Relaxed structures from a DFT study of these cases:
- Ru (P63/mmc)
- pseudomorphic Ru on Ni(110)

They can include metastable forms and reference structures, such as a clean host or a free molecule. Learned potentials proposed many of the starting structures, and made any amorphous part.

Whole layers (Ni11Ru, net moment 9.4 μB), relaxed in r2SCAN+rVV10 with the first 3 atoms held:
12
Lattice="2.4508 0 0 0 3.4659 0 0 0 34.3" pbc="T T F"
Ni 0 0 2
Ni 1.225 1.733 3.225
Ni 0 0 4.451
Ni 1.224 1.733 5.68
Ni 2.449 3.465 6.903
Ni 1.223 1.732 8.124
Ni 2.448 3.465 9.351
Ni 1.222 1.733 10.58
Ni 2.446 0 11.797
Ni 1.219 1.733 13.028
Ni 2.445 0.001 14.286
Ru 1.22 1.734 15.55

Whole layers (Ni11Ru, net moment 7.4 μB), relaxed in PBEsol with the first 3 atoms held:
12
Lattice="2.4489 0 0 0 3.4632 0 0 0 34.2732" pbc="T T F"
Ni 0 0 1.998
Ni 1.224 1.732 3.223
Ni 0 0 4.447
Ni 1.225 1.732 5.681
Ni 0.001 0 6.896
Ni 1.226 1.732 8.124
Ni 0.001 0 9.351
Ni 1.226 1.732 10.581
Ni 0.002 0 11.796
Ni 1.226 1.732 13.029
Ni 0.001 0 14.292
Ru 1.226 1.732 15.533

Whole layers (Ni11Ru, net moment 7.5 μB), relaxed in rev-vdW-DF2 with the first 3 atoms held:
12
Lattice="2.473 0 0 0 3.4973 0 0 0 34.6108" pbc="T T F"
Ni 0 0 2.018
Ni 1.236 1.749 3.255
Ni 0 0 4.491
Ni 1.236 1.749 5.736
Ni 2.472 0 6.962
Ni 1.235 1.749 8.202
Ni 2.471 0 9.439
Ni 1.234 1.749 10.681
Ni 2.471 0 11.908
Ni 1.234 1.749 13.151
Ni 2.47 0 14.429
Ru 1.234 1.749 15.676

Whole layers (Ni11Ru, net moment 8.1 μB), relaxed in RPBE with the first 3 atoms held:
12
Lattice="2.5128 0 0 0 3.5536 0 0 0 35.1678" pbc="T T F"
Ni 0 0 2.051
Ni 1.256 1.777 3.307
Ni 0 0 4.563
Ni 1.256 1.777 5.829
Ni 2.512 0 7.074
Ni 1.256 1.777 8.332
Ni 2.512 0 9.591
Ni 1.255 1.777 10.852
Ni 2.511 0 12.098
Ni 1.254 1.777 13.363
Ni 2.511 0 14.667
Ru 1.254 1.777 15.91

Whole layers (Ni11Ru2, net moment 6.8 μB), relaxed in PBEsol with the first 3 atoms held:
13
Lattice="2.4489 0 0 0 3.4632 0 0 0 34.2732" pbc="T T F"
Ni 0 0 1.998
Ni 1.224 1.732 3.223
Ni 0 0 4.447
Ni 1.224 1.732 5.68
Ni 0 0 6.892
Ni 1.224 1.731 8.12
Ni 0 0 9.345
Ni 1.224 1.731 10.568
Ni 0 0 11.794
Ni 1.224 1.731 13.018
Ni 0 3.463 14.234
Ru 1.225 1.731 15.602
Ru 0 3.463 16.885

Whole layers (Ni11Ru2, net moment 6.8 μB), relaxed in rev-vdW-DF2 with the first 3 atoms held:
13
Lattice="2.473 0 0 0 3.4973 0 0 0 34.6108" pbc="T T F"
Ni 0 0 2.018
Ni 1.236 1.749 3.255
Ni 0 0 4.491
Ni 1.237 1.749 5.737
Ni 0.001 0 6.96
Ni 1.238 1.749 8.201
Ni 0.002 0.001 9.437
Ni 1.239 1.749 10.672
Ni 0.003 0.001 11.91
Ni 1.24 1.75 13.146
Ni 0.003 0.001 14.371
Ru 1.24 1.75 15.754
Ru 0.003 0.001 17.04

Whole layers (Ni11Ru2, net moment 7.4 μB), relaxed in RPBE with the first 3 atoms held:
13
Lattice="2.5128 0 0 0 3.5536 0 0 0 35.1678" pbc="T T F"
Ni 0 0 2.051
Ni 1.256 1.777 3.307
Ni 0 0 4.563
Ni 1.255 1.776 5.83
Ni 2.509 3.553 7.072
Ni 1.252 1.776 8.334
Ni 2.507 3.552 9.591
Ni 1.249 1.775 10.845
Ni 2.505 3.551 12.106
Ni 1.248 1.774 13.358
Ni 2.505 3.551 14.602
Ru 1.249 1.774 16.005
Ru 2.506 3.551 17.267

Whole layers (Ni11Ru2, net moment 8.1 μB), relaxed in r2SCAN+rVV10 with the first 3 atoms held:
13
Lattice="2.4508 0 0 0 3.4659 0 0 0 34.3" pbc="T T F"
Ni 0 0 2
Ni 1.225 1.733 3.225
Ni 0 0 4.451
Ni 1.225 1.733 5.684
Ni 2.45 0.001 6.903
Ni 1.224 1.734 8.131
Ni 2.449 0 9.354
Ni 1.223 1.734 10.579
Ni 2.448 0 11.803
Ni 1.223 1.734 13.043
Ni 2.447 0.001 14.231
Ru 1.222 1.733 15.716
Ru 1.223 0.002 17.275

Whole layers (Ni11Ru2, net moment 8.2 μB), relaxed in r2SCAN+rVV10 with the first 3 atoms held:
13
Lattice="2.4508 0 0 0 3.4659 0 0 0 34.3" pbc="T T F"
Ni 0 0 2
Ni 1.225 1.733 3.225
Ni 0 0 4.451
Ni 1.225 1.733 5.689
Ni 0 0 6.91
Ni 1.225 1.733 8.136
Ni 0 0 9.368
Ni 1.225 1.733 10.591
Ni 0 0 11.803
Ni 1.225 1.733 13.08
Ni 0 0 14.188
Ru 0 1.733 15.883
Ru 1.225 0 17.138

Whole layers (Ni11Ru2, net moment 8.9 μB), relaxed in r2SCAN+rVV10 with the first 3 atoms held:
13
Lattice="2.4508 0 0 0 3.4659 0 0 0 34.3" pbc="T T F"
Ni 0 0 2
Ni 1.225 1.733 3.225
Ni 0 0 4.451
Ni 1.226 1.733 5.683
Ni 0.002 0 6.904
Ni 1.228 1.733 8.132
Ni 0.004 3.465 9.357
Ni 1.231 1.732 10.582
Ni 0.006 3.465 11.816
Ni 1.234 1.732 13.036
Ni 0.012 3.465 14.244
Ru 1.239 1.732 15.646
Ru 0.015 3.465 16.928

Whole layers (Ni11Ru2, net moment 7.8 μB), relaxed in r2SCAN+rVV10 with the first 3 atoms held:
13
Lattice="2.4508 0 0 0 3.4659 0 0 0 34.3" pbc="T T F"
Ni 0 0 2
Ni 1.225 1.733 3.225
Ni 0 0 4.451
Ni 1.225 1.733 5.683
Ni 0 0 6.903
Ni 1.225 1.733 8.133
Ni 0 0 9.352
Ni 1.225 1.733 10.585
Ni 0 0 11.791
Ni 1.225 1.733 13.068
Ni 0 0 14.182
Ru 0 1.733 15.93
Ru 0 0 17.47

Whole layers (Ni11Ru3, net moment 6.3 μB), relaxed in PBEsol with the first 3 atoms held:
14
Lattice="2.4489 0 0 0 3.4632 0 0 0 34.2732" pbc="T T F"
Ni 0 0 1.998
Ni 1.224 1.732 3.223
Ni 0 0 4.447
Ni 1.224 1.732 5.68
Ni 2.448 0 6.892
Ni 1.224 1.732 8.12
Ni 2.448 0 9.346
Ni 1.223 1.732 10.571
Ni 2.447 0 11.79
Ni 1.222 1.732 13.032
Ni 2.447 0 14.235
Ru 1.223 1.732 15.589
Ru 2.447 0 17.002
Ru 1.223 1.732 18.358

Whole layers (Ni11Ru3, net moment 6.3 μB), relaxed in rev-vdW-DF2 with the first 3 atoms held:
14
Lattice="2.473 0 0 0 3.4973 0 0 0 34.6108" pbc="T T F"
Ni 0 0 2.018
Ni 1.236 1.749 3.255
Ni 0 0 4.491
Ni 1.236 1.749 5.738
Ni 0 0 6.961
Ni 1.236 1.749 8.202
Ni 0 0 9.439
Ni 1.237 1.749 10.676
Ni 0 0 11.908
Ni 1.237 1.749 13.162
Ni 0.001 0 14.375
Ru 1.237 1.749 15.742
Ru 2.473 0 17.158
Ru 1.236 1.749 18.521

Whole layers (Ni11Ru3, net moment 6.8 μB), relaxed in RPBE with the first 3 atoms held:
14
Lattice="2.5128 0 0 0 3.5536 0 0 0 35.1678" pbc="T T F"
Ni 0 0 2.051
Ni 1.256 1.777 3.307
Ni 0 0 4.563
Ni 1.256 1.777 5.831
Ni 0 0 7.072
Ni 1.257 1.777 8.333
Ni 0 0 9.591
Ni 1.257 1.777 10.844
Ni 0 0 12.101
Ni 1.256 1.777 13.37
Ni 0 0 14.605
Ru 1.256 1.777 15.994
Ru 2.512 0 17.396
Ru 1.256 1.777 18.742

Whole layers (Ni11Ru3, net moment 8.1 μB), relaxed in r2SCAN+rVV10 with the first 3 atoms held:
14
Lattice="2.4508 0 0 0 3.4659 0 0 0 34.3" pbc="T T F"
Ni 0 0 2
Ni 1.225 1.733 3.225
Ni 0 0 4.451
Ni 1.225 1.734 5.683
Ni 0 0 6.906
Ni 1.226 1.732 8.127
Ni 0 0 9.358
Ni 1.226 1.733 10.58
Ni 0 3.465 11.805
Ni 1.226 1.732 13.035
Ni 0 3.466 14.261
Ru 1.225 1.732 15.586
Ru 0 3.465 17.191
Ru 2.45 1.732 18.817

Whole layers (Ni11Ru3, net moment 8.5 μB), relaxed in r2SCAN+rVV10 with the first 3 atoms held:
14
Lattice="2.4508 0 0 0 3.4659 0 0 0 34.3" pbc="T T F"
Ni 0 0 2
Ni 1.225 1.733 3.225
Ni 0 0 4.451
Ni 1.225 1.733 5.682
Ni 0 3.465 6.903
Ni 1.225 1.732 8.13
Ni 0 3.465 9.352
Ni 1.225 1.732 10.583
Ni 0 3.465 11.804
Ni 1.225 1.731 13.027
Ni 0 3.464 14.266
Ru 1.225 1.731 15.647
Ru 1.225 3.463 17.543
Ru 1.225 1.73 19.101

Whole layers (Ni11Ru3, net moment 8.5 μB), relaxed in r2SCAN+rVV10 with the first 3 atoms held:
14
Lattice="2.4508 0 0 0 3.4659 0 0 0 34.3" pbc="T T F"
Ni 0 0 2
Ni 1.225 1.733 3.225
Ni 0 0 4.451
Ni 1.224 1.733 5.684
Ni 2.449 0 6.906
Ni 1.222 1.732 8.13
Ni 2.446 3.465 9.36
Ni 1.22 1.732 10.581
Ni 2.444 3.465 11.808
Ni 1.218 1.732 13.045
Ni 2.442 3.465 14.242
Ru 1.216 1.731 15.63
Ru 2.442 3.464 17.054
Ru 1.216 1.731 18.418

Whole layers (Ni11Ru3, net moment 7.8 μB), relaxed in r2SCAN+rVV10 with the first 3 atoms held:
14
Lattice="2.4508 0 0 0 3.4659 0 0 0 34.3" pbc="T T F"
Ni 0 0 2
Ni 1.225 1.733 3.225
Ni 0 0 4.451
Ni 1.225 1.733 5.684
Ni 0 0 6.9
Ni 1.225 1.733 8.131
Ni 0 0 9.351
Ni 1.225 1.733 10.581
Ni 0 0.001 11.793
Ni 1.225 1.734 13.069
Ni 0 0.001 14.174
Ru 0 1.733 15.796
Ru 1.225 0 17.376
Ru 1.225 1.733 19.049

Whole layers (Ni11Ru3, net moment 8.8 μB), relaxed in r2SCAN+rVV10 with the first 3 atoms held:
14
Lattice="2.4508 0 0 0 3.4659 0 0 0 34.3" pbc="T T F"
Ni 0 0 2
Ni 1.225 1.733 3.225
Ni 0 0 4.451
Ni 1.225 1.733 5.683
Ni 0 3.466 6.899
Ni 1.225 1.732 8.133
Ni 0 3.465 9.349
Ni 1.225 1.732 10.58
Ni 0 3.465 11.793
Ni 1.225 1.732 13.062
Ni 0 3.465 14.183
Ru 0 1.732 15.815
Ru 0 3.465 17.709
Ru 1.225 1.732 18.997

Whole layers (Ni11Ru3, net moment 8.6 μB), relaxed in r2SCAN+rVV10 with the first 3 atoms held:
14
Lattice="2.4508 0 0 0 3.4659 0 0 0 34.3" pbc="T T F"
Ni 0 0 2
Ni 1.225 1.733 3.225
Ni 0 0 4.451
Ni 1.225 1.733 5.684
Ni 0 0 6.9
Ni 1.225 1.733 8.133
Ni 0 0 9.352
Ni 1.225 1.733 10.582
Ni 0 0 11.794
Ni 1.225 1.733 13.066
Ni 0 0 14.181
Ru 0 1.733 15.848
Ru 0 0 17.741
Ru 0 1.733 19.312

Whole layers (Ni11Ru, net moment 8.7 μB), relaxed in r2SCAN+rVV10 with the first 3 atoms held:
12
Lattice="2.4508 0 0 0 3.4659 0 0 0 34.3" pbc="T T F"
Ni 0 0 2
Ni 1.225 1.733 3.225
Ni 0 0 4.451
Ni 1.225 1.733 5.681
Ni 0 0.001 6.897
Ni 1.225 1.734 8.132
Ni 0 0.001 9.343
Ni 1.225 1.735 10.579
Ni 0 0.003 11.796
Ni 1.225 1.737 13.008
Ru 2.45 0.004 14.406
Ni 1.225 1.738 15.638

Whole layers (Ni11Ru, net moment 6.5 μB), relaxed in PBEsol with the first 3 atoms held:
12
Lattice="2.4489 0 0 0 3.4632 0 0 0 34.2732" pbc="T T F"
Ni 0 0 1.998
Ni 1.224 1.732 3.223
Ni 0 0 4.447
Ni 1.224 1.732 5.682
Ni 0 0 6.891
Ni 1.224 1.732 8.128
Ni 0 0 9.348
Ni 1.224 1.732 10.571
Ni 0 0 11.798
Ni 1.224 1.732 13.02
Ru 0 0 14.377
Ni 1.224 1.732 15.578

Whole layers (Ni11Ru, net moment 6.5 μB), relaxed in rev-vdW-DF2 with the first 3 atoms held:
12
Lattice="2.473 0 0 0 3.4973 0 0 0 34.6108" pbc="T T F"
Ni 0 0 2.018
Ni 1.236 1.749 3.255
Ni 0 0 4.491
Ni 1.236 1.749 5.74
Ni 0 0 6.96
Ni 1.236 1.749 8.209
Ni 0 0 9.441
Ni 1.236 1.749 10.677
Ni 0 0 11.916
Ni 1.236 1.749 13.15
Ru 0 0 14.517
Ni 1.236 1.749 15.735

Whole layers (Ni11Ru, net moment 7.2 μB), relaxed in RPBE with the first 3 atoms held:
12
Lattice="2.5128 0 0 0 3.5536 0 0 0 35.1678" pbc="T T F"
Ni 0 0 2.051
Ni 1.256 1.777 3.307
Ni 0 0 4.563
Ni 1.256 1.777 5.833
Ni 0 0 7.071
Ni 1.256 1.777 8.341
Ni 0 0 9.593
Ni 1.256 1.777 10.851
Ni 0 0 12.105
Ni 1.256 1.776 13.362
Ru 0 3.553 14.74
Ni 1.256 1.776 15.959
